Relaxed structures: In0.125Ga0.875As0.1875Sb0.8125/Al0.5Ga0.5As0.25Sb0.75 on Al0.5Ga0.5As0.25Sb0.75(001)

Each layer is strained to the substrate's lattice, and an alloy is one quasirandom cell.

Bulk In0.125Ga0.875As0.1875Sb0.8125, strained in its (001) plane (3 As, 14 Ga, 2 In and 13 Sb atoms), relaxed in r2SCAN+rVV10:
32
Lattice="8.5093 0 0 0 8.5093 0 0 0 12.2646" pbc="T T T"
In 8.493 0.106 0.655
Ga 8.492 4.145 0.656
Ga 4.285 0.019 0.802
Ga 4.278 4.234 0.797
Sb 2.078 4.151 2.239
Sb 2.167 0.098 2.325
Sb 6.439 4.235 2.325
Sb 6.362 0.004 2.413
Ga 2.036 2.147 3.93
Ga 6.471 2.141 3.932
In 2.027 6.359 3.911
Ga 6.48 6.357 3.923
Sb 4.253 2.142 5.379
As 8.507 2.129 5.368
As 8.416 6.38 5.448
Sb 4.337 6.372 5.467
Ga 8.487 0.014 6.775
Ga 8.486 4.242 6.772
Ga 4.264 0.04 6.949
Ga 4.263 4.219 6.944
Sb 2.077 0.019 8.407
Sb 6.425 0.034 8.431
Sb 2.089 4.241 8.381
Sb 6.411 4.225 8.405
Ga 2.132 6.369 9.915
Ga 6.376 6.368 9.914
Ga 2.04 2.149 9.988
Ga 6.477 2.148 9.995
As 8.502 2.22 11.387
Sb 8.508 6.293 11.415
Sb 4.273 2.127 11.48
Sb 4.257 6.382 11.505

A superlattice of the two layers (10 Al, 10 As, 34 Ga, 4 In and 38 Sb atoms), relaxed in r2SCAN:
96
Lattice="8.5093 0 0 0 8.5093 0 0 0 36.4456" pbc="T T T"
In 8.482 0.01 0.731
Ga 8.474 4.227 0.733
Ga 4.294 0.113 0.79
Ga 4.288 4.142 0.782
Sb 2.189 0.112 2.341
Sb 2.095 4.152 2.251
Sb 6.336 0.013 2.449
Sb 6.414 4.241 2.364
Ga 2.022 2.154 3.945
In 2.068 6.364 3.918
Ga 6.481 2.147 3.96
Ga 6.437 6.363 3.954
Sb 4.248 2.146 5.388
As 8.508 2.133 5.394
As 8.423 6.384 5.427
Sb 4.331 6.376 5.523
Ga 8.488 0.008 6.779
Ga 8.488 4.255 6.776
Ga 4.261 0.056 6.972
Ga 4.26 4.21 6.968
Sb 2.072 0.023 8.417
Sb 6.428 0.037 8.44
Sb 2.085 4.243 8.393
Sb 6.414 4.228 8.414
Ga 2.132 6.372 9.918
Ga 6.375 6.371 9.919
Ga 2.036 2.15 9.996
Ga 6.478 2.15 10.003
As 8.502 2.218 11.389
Sb 8.508 6.295 11.415
Sb 4.27 2.127 11.486
Sb 4.254 6.383 11.506
In 8.495 0.107 12.917
Ga 8.496 4.143 12.912
Ga 4.282 0.014 13.07
Ga 4.273 4.24 13.063
Sb 2.073 4.154 14.502
Sb 2.163 0.097 14.591
Sb 6.443 4.234 14.571
Sb 6.364 0.004 14.669
Ga 2.042 2.149 16.19
Ga 6.462 2.147 16.177
Ga 6.495 6.349 16.165
In 1.997 6.357 16.177
Sb 4.259 2.146 17.643
As 8.497 2.126 17.603
Sb 4.343 6.364 17.673
As 8.396 6.372 17.737
Al 8.471 0.037 19.012
Ga 8.477 4.202 19.03
Ga 4.289 0.006 19.166
Ga 4.266 4.249 19.182
Sb 2.1 0.022 20.599
Sb 2.088 4.235 20.612
Sb 6.406 0.039 20.705
Sb 6.403 4.213 20.665
Ga 2.087 6.385 22.101
Al 2.203 2.126 22.217
Ga 6.417 6.355 22.166
Ga 6.314 2.154 22.289
Sb 4.227 6.365 23.619
Sb 0.022 2.148 23.745
As 4.229 2.162 23.664
Sb 0.026 6.356 23.727
Al 4.246 0.104 25.049
Ga 4.178 4.188 25.142
Al 0.005 8.504 25.247
Al 0.129 4.253 25.337
Sb 2.193 0.008 26.702
Sb 6.315 0.007 26.697
As 2.214 4.237 26.696
Sb 6.333 4.241 26.688
Al 2.253 6.272 28.137
Al 2.246 2.228 28.16
Ga 6.26 6.37 28.223
Al 6.261 2.13 28.263
As 4.224 2.136 29.638
Sb 0.025 2.156 29.641
Sb 0.014 6.349 29.64
As 4.229 6.369 29.619
Ga 4.249 4.264 30.968
Ga 4.22 8.496 30.987
Al 0.027 0.009 31.174
Ga 0.001 4.242 31.221
Sb 6.309 0.008 32.607
Sb 2.22 4.233 32.632
Sb 6.288 4.245 32.611
Sb 2.197 0.012 32.675
Ga 6.309 6.374 34.133
Ga 6.217 2.134 34.177
Ga 2.203 6.356 34.155
Al 2.303 2.141 34.26
Sb 8.476 2.207 35.536
Sb 8.503 6.29 35.569
As 4.296 2.124 35.754
Sb 4.265 6.384 35.785
